Relaxed structures from a DFT study of these cases:
- interstitial Mo in Mo3Al (Pm-3n)
- Al on Mo's site in Mo3Al (Pm-3n)
- Mo vacancy in Mo3Al (Pm-3n)
- Al vacancy in Mo3Al (Pm-3n)
- Mo on Al's site in Mo3Al (Pm-3n)
- interstitial Al in Mo3Al (Pm-3n)

They can include metastable forms and reference structures, such as a clean host or a free molecule. Learned potentials proposed many of the starting structures, and made any amorphous part.

A periodic cell (Al33Mo95), relaxed in r2SCAN:
128
Lattice="9.8923 9.8923 0 9.8923 0 9.8923 9.8923 -9.8923 0" pbc="T T T"
Mo 7.418 -6.185 -0.001
Mo 12.369 -6.175 0.005
Al 9.895 -4.951 0.001
Mo 7.423 -3.713 0
Mo 2.486 -1.242 0.01
Mo 7.422 -1.238 0.003
Al 4.956 0 0.001
Al 19.787 0 0.016
Mo 2.486 1.242 0.01
Mo 7.422 1.238 0.003
Mo 7.424 3.712 0
Al 9.895 4.95 0.001
Mo 7.418 6.184 -0.001
Mo 12.369 6.174 0.005
Mo 9.88 -7.43 1.23
Mo 4.943 -2.479 1.236
Mo 9.895 -2.475 1.236
Mo 14.836 -2.47 1.235
Mo 4.943 2.479 1.236
Mo 9.895 2.474 1.236
Mo 14.836 2.469 1.235
Mo 9.88 7.429 1.23
Al 12.363 -7.436 2.473
Mo 8.659 -4.954 2.472
Mo 11.13 -4.956 2.472
Mo 13.604 -4.956 2.473
Mo 16.076 -4.94 2.472
Al 7.419 -2.478 2.473
Al 12.366 -2.48 2.473
Al 17.302 -2.472 2.473
Mo 3.769 0 2.473
Mo 6.199 0 2.472
Mo 8.67 0 2.473
Mo 11.129 0 2.472
Mo 13.588 0 2.472
Mo 16.059 0 2.473
Mo 18.489 0 2.473
Al 21.021 0 2.472
Al 7.419 2.477 2.473
Al 12.366 2.479 2.472
Al 17.302 2.472 2.472
Mo 16.076 4.939 2.472
Mo 8.659 4.953 2.472
Mo 11.13 4.955 2.472
Mo 13.603 4.955 2.472
Al 12.363 7.436 2.472
Mo 14.835 -7.414 3.709
Mo 9.895 -2.475 3.708
Mo 14.836 -2.47 3.71
Mo 19.772 -2.463 3.715
Mo 9.895 2.474 3.708
Mo 14.836 2.469 3.71
Mo 19.772 2.462 3.715
Mo 14.835 7.413 3.709
Mo 12.369 -6.175 4.939
Mo 17.316 -6.18 4.945
Al 9.895 -4.951 4.944
Al 14.841 -4.943 4.946
Mo 17.31 -3.708 4.946
Mo 7.422 -1.238 4.942
Mo 12.363 -1.236 4.947
Mo 22.271 -1.243 4.935
Al 4.956 0 4.944
Al 19.787 0 4.929
Mo 7.422 1.238 4.941
Mo 12.363 1.236 4.947
Mo 22.271 1.242 4.935
Mo 17.31 3.707 4.946
Al 14.841 4.942 4.946
Al 9.895 4.95 4.944
Mo 12.369 6.174 4.939
Mo 17.316 6.18 4.945
Mo 12.364 -3.71 4.95
Mo 17.315 -1.237 4.952
Al 9.892 0 4.952
Al 14.839 0 4.95
Mo 17.315 1.237 4.952
Mo 12.364 3.709 4.95
Mo 14.84 -7.419 6.18
Mo 9.894 -2.478 6.182
Mo 14.834 -2.473 6.185
Mo 19.781 -2.467 6.19
Mo 9.894 2.477 6.182
Mo 14.834 2.472 6.185
Mo 19.781 2.467 6.19
Mo 14.84 7.419 6.18
Al 17.309 -7.419 7.415
Mo 13.602 -4.947 7.419
Mo 16.075 -4.947 7.419
Mo 18.548 -4.947 7.419
Mo 21.021 -4.947 7.419
Al 12.363 -2.472 7.423
Al 17.309 -2.474 7.422
Al 22.255 -2.472 7.414
Mo 8.654 0 7.428
Mo 11.128 0 7.428
Mo 13.599 0 7.426
Mo 16.074 0 7.426
Mo 18.547 0 7.41
Mo 21.02 0 7.409
Mo 23.491 0 7.411
Mo 25.966 0 7.412
Al 12.363 2.472 7.423
Al 17.309 2.474 7.422
Al 22.255 2.472 7.414
Mo 13.602 4.946 7.419
Mo 16.075 4.946 7.419
Mo 18.548 4.946 7.419
Mo 21.021 4.946 7.419
Al 17.309 7.418 7.415
Mo 19.781 -7.426 8.647
Mo 19.781 7.425 8.647
Mo 14.84 -2.474 8.657
Mo 19.786 -2.478 8.655
Mo 24.727 -2.473 8.652
Mo 14.84 2.473 8.657
Mo 19.786 2.478 8.655
Mo 24.727 2.472 8.652
Al 14.841 -4.95 9.891
Mo 22.256 -3.71 9.887
Mo 22.255 -1.236 9.89
Mo 27.207 -1.237 9.886
Al 19.784 0 9.885
Al 24.732 0 9.887
Mo 22.255 1.236 9.89
Mo 27.207 1.237 9.886
Mo 22.256 3.709 9.887
Al 14.841 4.949 9.891

A periodic cell (Al31Mo97), relaxed in r2SCAN:
128
Lattice="9.8923 9.8923 0 9.8923 0 9.8923 9.8923 -9.8923 0" pbc="T T T"
Mo 7.43 -6.179 -0.001
Al 4.947 -4.947 -0.001
Mo 7.42 -3.708 -0.001
Mo 12.365 -3.708 -0.001
Mo 17.297 -1.235 -0.001
Al 4.965 -0.001 -0.001
Mo 2.489 1.234 -0.001
Mo 7.421 1.236 -0.001
Mo 12.364 1.236 -0.001
Mo 17.297 1.233 -0.001
Mo 7.421 3.706 -0.001
Mo 12.365 3.706 -0.001
Al 4.947 4.946 -0.001
Mo 7.43 6.178 -0.001
Mo 12.356 6.178 -0.001
Mo 9.893 -7.405 1.233
Mo 4.95 -2.478 1.237
Mo 9.893 -2.472 1.235
Mo 14.836 -2.478 1.237
Mo 4.95 2.477 1.237
Mo 9.893 2.471 1.235
Mo 14.836 2.477 1.237
Mo 9.893 7.403 1.233
Al 12.37 -7.416 2.476
Mo 8.655 -4.944 2.477
Mo 11.131 -4.944 2.477
Mo 13.602 -4.946 2.473
Mo 16.076 -4.948 2.473
Al 7.421 -2.472 2.471
Al 12.364 -2.472 2.471
Al 17.308 -2.477 2.476
Mo 3.714 0 2.462
Mo 6.186 0 2.471
Mo 8.657 -0.001 2.47
Mo 11.13 -0.001 2.47
Mo 13.6 0 2.471
Mo 16.071 0 2.462
Mo 18.551 0 2.487
Mo 21.019 -0.001 2.487
Al 7.421 2.471 2.471
Al 12.364 2.471 2.471
Al 17.308 2.477 2.476
Mo 8.655 4.943 2.477
Mo 11.131 4.943 2.477
Mo 13.602 4.945 2.473
Mo 16.076 4.947 2.473
Al 12.37 7.415 2.476
Mo 14.84 -7.419 3.709
Mo 9.893 -2.473 3.706
Mo 14.838 -2.474 3.709
Mo 19.785 -2.464 3.713
Mo 9.893 2.472 3.706
Mo 14.838 2.473 3.709
Mo 19.785 2.463 3.713
Mo 14.84 7.418 3.709
Mo 12.366 -6.183 4.946
Mo 17.311 -6.183 4.944
Al 9.893 -4.947 4.945
Al 14.839 -4.947 4.946
Mo 12.366 -3.71 4.944
Mo 17.311 -3.71 4.946
Mo 7.415 -1.238 4.942
Mo 12.37 -1.239 4.942
Mo 17.308 -1.239 4.949
Mo 22.263 -1.239 4.948
Al 4.947 0 4.945
Al 9.892 0 4.927
Al 14.838 -0.001 4.945
Mo 7.415 1.238 4.942
Mo 12.37 1.238 4.942
Mo 17.308 1.237 4.948
Mo 22.262 1.238 4.948
Mo 12.366 3.709 4.944
Mo 17.311 3.709 4.946
Al 9.893 4.946 4.945
Al 14.839 4.946 4.946
Mo 12.366 6.182 4.946
Mo 17.311 6.182 4.944
Al 19.785 -0.001 4.963
Mo 14.838 -7.419 6.182
Mo 9.893 -2.463 6.177
Mo 14.84 -2.474 6.182
Mo 19.785 -2.473 6.184
Mo 9.893 2.463 6.177
Mo 14.84 2.473 6.182
Mo 19.785 2.472 6.185
Mo 14.838 7.418 6.182
Al 17.308 -7.416 7.414
Mo 13.602 -4.948 7.418
Mo 16.076 -4.946 7.418
Mo 18.547 -4.944 7.414
Mo 21.023 -4.944 7.414
Al 12.37 -2.478 7.415
Al 17.314 -2.472 7.42
Al 22.257 -2.472 7.42
Mo 8.659 0 7.404
Mo 11.127 -0.001 7.403
Mo 13.607 0 7.429
Mo 16.078 -0.001 7.419
Mo 18.549 -0.001 7.419
Mo 21.021 -0.001 7.419
Mo 23.492 -0.001 7.419
Mo 25.964 -0.001 7.428
Al 12.37 2.476 7.414
Al 17.313 2.471 7.42
Al 22.256 2.471 7.42
Mo 13.602 4.947 7.418
Mo 16.076 4.945 7.418
Mo 18.547 4.942 7.414
Mo 21.023 4.942 7.414
Al 17.308 7.415 7.414
Mo 19.785 -7.405 8.657
Mo 14.842 -2.478 8.653
Mo 19.785 -2.472 8.655
Mo 24.728 -2.478 8.654
Mo 14.842 2.477 8.653
Mo 19.785 2.471 8.655
Mo 24.728 2.477 8.653
Mo 19.785 7.403 8.658
Mo 22.248 -6.179 9.891
Al 19.785 -4.929 9.891
Mo 12.381 -1.234 9.891
Mo 17.314 -1.237 9.891
Mo 22.257 -1.237 9.891
Mo 9.893 -0.001 9.891
Al 19.785 -0.001 9.891
Al 24.713 0 9.891
Al 19.785 4.928 9.891

A periodic cell (Al32Mo97), relaxed in r2SCAN:
129
Lattice="9.8923 9.8923 0 9.8923 0 9.8923 9.8923 -9.8923 0" pbc="T T T"
Mo 7.428 -6.169 0.003
Mo 12.34 -6.166 0.019
Al 9.891 -4.891 0.007
Al 14.821 -4.949 0
Mo 7.423 -3.702 0.007
Mo 12.364 -3.69 0.008
Mo 17.304 -1.251 0.007
Mo 7.413 -1.236 -0.001
Mo 12.366 -1.234 0.004
Al 4.96 0.003 -0.001
Al 14.829 -0.008 0.001
Mo 12.368 1.223 -0.001
Al 9.888 4.838 0.036
Al 14.848 4.936 0.006
Mo 12.358 6.136 0.03
Mo 7.39 6.155 0.014
Mo 2.591 -1.31 0.175
Mo 9.891 -7.381 1.233
Mo 9.896 -2.459 1.247
Mo 14.823 -2.475 1.244
Mo 9.884 2.445 1.226
Mo 4.935 2.472 1.237
Mo 14.844 2.47 1.233
Mo 4.975 -2.487 1.255
Mo 9.887 7.383 1.27
Mo 8.643 0.008 2.448
Mo 11.133 0.006 2.449
Al 12.37 2.487 2.44
Al 12.363 -7.431 2.461
Mo 13.593 -4.95 2.47
Mo 8.658 -4.942 2.481
Mo 11.128 -4.94 2.482
Mo 16.058 -4.945 2.473
Al 7.432 -2.469 2.479
Al 12.359 -2.456 2.482
Al 17.295 -2.472 2.477
Mo 3.719 -0.003 2.479
Mo 6.188 0 2.473
Mo 13.604 -0.001 2.465
Mo 16.077 0.005 2.465
Mo 18.544 0.001 2.488
Mo 21.018 -0.003 2.475
Al 7.404 2.476 2.465
Al 17.316 2.478 2.472
Mo 8.634 4.949 2.475
Mo 11.129 4.939 2.476
Mo 13.615 4.943 2.472
Mo 16.084 4.946 2.48
Al 12.374 7.392 2.532
Mo 14.829 -7.423 3.705
Mo 9.897 -2.488 3.716
Mo 14.829 -2.473 3.707
Mo 19.776 -2.436 3.713
Mo 9.878 2.52 3.655
Mo 14.853 2.485 3.695
Mo 19.786 2.458 3.701
Mo 14.854 7.421 3.718
Al 9.852 -0.006 4.82
Mo 12.42 1.278 4.849
Mo 12.365 -6.202 4.941
Mo 17.282 -6.152 4.93
Al 14.826 -4.951 4.945
Al 19.776 -4.853 4.916
Mo 12.362 -3.731 4.906
Mo 17.296 -3.69 4.941
Mo 17.3 -1.228 4.947
Al 14.833 -0.006 4.947
Mo 17.299 1.239 4.945
Mo 22.264 1.233 4.941
Mo 7.407 1.261 4.939
Mo 17.316 3.708 4.943
Mo 12.358 3.759 4.917
Al 14.847 4.954 4.946
Mo 17.325 6.178 4.947
Mo 7.422 -1.235 4.951
Mo 12.346 -1.222 4.993
Mo 22.265 -1.225 4.951
Al 4.956 -0.001 4.951
Al 19.781 0.01 4.956
Al 19.79 4.928 4.956
Mo 12.377 6.205 4.958
Mo 9.789 2.692 6.095
Mo 14.847 -7.437 6.177
Mo 9.89 -2.494 6.194
Mo 14.881 -2.48 6.174
Mo 19.78 -2.439 6.188
Mo 14.86 2.481 6.159
Mo 19.78 2.455 6.173
Mo 14.844 7.431 6.184
Mo 10.995 0.852 6.987
Al 12.584 -2.796 7.34
Al 17.297 -7.404 7.42
Mo 13.631 -5.067 7.428
Mo 16.081 -4.943 7.417
Mo 18.528 -4.882 7.419
Mo 21.003 -4.852 7.412
Al 17.323 -2.45 7.423
Al 22.259 -2.43 7.427
Mo 8.681 -0.026 7.412
Mo 13.576 0.018 7.424
Mo 16.048 -0.004 7.419
Mo 18.538 0.003 7.413
Mo 21.013 -0.003 7.416
Mo 23.505 0.002 7.42
Mo 25.976 -0.004 7.436
Al 22.253 2.42 7.414
Al 17.313 2.451 7.414
Al 12.518 2.714 7.447
Mo 16.07 4.93 7.421
Mo 18.531 4.893 7.415
Mo 21.005 4.856 7.426
Mo 13.616 5.027 7.415
Al 17.277 7.396 7.407
Al 11.227 -1.088 8.024
Mo 19.78 2.443 8.643
Mo 19.763 -7.295 8.655
Mo 14.882 -2.491 8.678
Mo 19.784 -2.451 8.661
Mo 24.732 -2.471 8.661
Mo 14.861 2.475 8.656
Mo 24.737 2.458 8.655
Mo 19.603 7.158 8.739
Mo 12.348 1.22 9.833
Mo 19.771 -9.873 9.881
Al 19.781 -0.008 9.878
Mo 17.304 1.229 9.888
Mo 27.191 1.24 9.887
Mo 17.293 3.691 9.891
Mo 22.268 3.682 9.883

A periodic cell (Al32Mo97), relaxed in r2SCAN:
129
Lattice="9.8923 9.8923 0 9.8923 0 9.8923 9.8923 -9.8923 0" pbc="T T T"
Mo 12.388 -3.724 0.006
Mo 12.36 -1.255 0.004
Mo 17.282 -1.241 0
Al 14.792 -0.015 -0.001
Mo 12.352 1.223 0
Al 4.972 4.928 0.006
Mo 7.442 6.182 0.002
Mo 9.055 -6.998 1.104
Mo 4.962 -2.484 1.237
Mo 9.895 -2.458 1.242
Mo 14.841 -2.49 1.237
Mo 5.044 2.458 1.221
Mo 9.904 2.468 1.229
Mo 14.754 2.472 1.22
Mo 9.904 7.408 1.234
Al 10.992 -8.038 1.336
Mo 16.067 -0.027 2.449
Mo 11.123 -5 2.454
Mo 8.623 -4.858 2.527
Mo 13.631 -4.914 2.471
Mo 16.103 -4.949 2.474
Al 12.357 -2.49 2.468
Al 17.332 -2.469 2.472
Al 7.414 -2.448 2.478
Mo 3.764 -0.037 2.466
Mo 6.218 0 2.485
Mo 8.678 -0.008 2.477
Mo 11.135 -0.012 2.474
Mo 13.591 -0.016 2.473
Mo 18.573 0.05 2.456
Al 7.481 2.47 2.469
Al 12.331 2.457 2.475
Mo 8.668 4.943 2.48
Mo 11.126 4.933 2.481
Mo 13.588 4.926 2.485
Mo 16.034 4.968 2.467
Al 12.402 7.351 2.482
Mo 21.103 -0.187 2.594
Al 17.08 2.438 2.625
Al 12.697 -7.347 2.693
Mo 14.968 -7.436 3.74
Mo 9.901 -2.473 3.712
Mo 14.851 -2.478 3.701
Mo 19.796 -2.488 3.72
Mo 9.899 2.464 3.72
Mo 14.767 2.469 3.724
Mo 19.774 2.46 3.684
Mo 14.85 7.412 3.723
Al 9.906 -4.956 4.941
Al 14.852 -4.953 4.935
Mo 12.374 -3.715 4.937
Mo 17.324 -3.713 4.938
Mo 12.376 -1.252 4.931
Mo 17.321 -1.245 4.936
Al 9.909 -0.01 4.938
Al 14.85 -0.009 4.929
Mo 12.372 1.222 4.947
Mo 12.381 -6.182 4.99
Mo 17.337 -6.185 4.956
Mo 22.28 -1.264 4.976
Mo 7.431 -1.241 4.952
Al 19.79 -0.008 4.961
Mo 7.443 1.229 4.954
Mo 17.318 1.228 4.969
Mo 22.284 1.206 4.99
Mo 12.362 3.7 4.953
Mo 17.313 3.725 4.968
Al 9.902 4.932 4.956
Al 14.839 4.939 4.955
Mo 12.372 6.166 4.963
Mo 17.308 6.189 4.961
Al 14.857 9.878 4.957
Mo 14.844 -7.425 6.189
Mo 9.895 -2.473 6.185
Mo 14.846 -2.481 6.167
Mo 19.793 -2.482 6.189
Mo 9.905 2.448 6.192
Mo 14.864 2.463 6.179
Mo 19.797 2.465 6.156
Mo 14.847 7.404 6.192
Al 17.305 -7.428 7.407
Mo 21.028 -4.959 7.423
Mo 13.591 -4.95 7.405
Mo 16.053 -4.939 7.391
Mo 18.532 -4.948 7.408
Al 12.373 -2.485 7.404
Al 17.317 -2.473 7.405
Al 22.263 -2.487 7.433
Mo 8.661 -0.003 7.407
Mo 11.152 -0.015 7.412
Mo 13.639 -0.023 7.391
Mo 16.103 -0.007 7.401
Mo 18.564 -0.004 7.413
Mo 21.029 -0.008 7.414
Mo 23.495 -0.015 7.424
Mo 25.962 -0.011 7.429
Al 12.397 2.477 7.385
Al 17.342 2.47 7.421
Al 22.244 2.461 7.432
Mo 13.615 4.937 7.434
Mo 16.085 4.941 7.424
Mo 18.554 4.939 7.407
Mo 21.021 4.937 7.408
Al 17.315 7.412 7.424
Mo 14.844 -2.483 8.634
Mo 19.785 -2.456 8.644
Mo 14.9 2.469 8.639
Mo 19.791 2.471 8.646
Mo 24.676 2.465 8.637
Mo 19.82 -7.421 8.681
Mo 24.735 -2.489 8.659
Mo 19.792 7.396 8.653
Mo 12.636 1.144 9.709
Mo 17.103 -6.103 9.793
Mo 22.286 -6.202 9.891
Al 19.798 -4.828 9.852
Mo 17.273 -3.663 9.879
Mo 12.411 -1.279 9.888
Mo 17.348 -1.234 9.884
Mo 9.881 0.002 9.879
Al 14.956 -0.044 9.889
Al 19.802 0.006 9.889
Mo 17.35 1.241 9.889
Mo 27.089 1.229 9.872
Mo 17.338 3.711 9.888
Mo 22.232 3.696 9.888
Al 19.783 4.927 9.889
Al 24.647 4.968 9.885
Mo 22.229 6.17 9.885
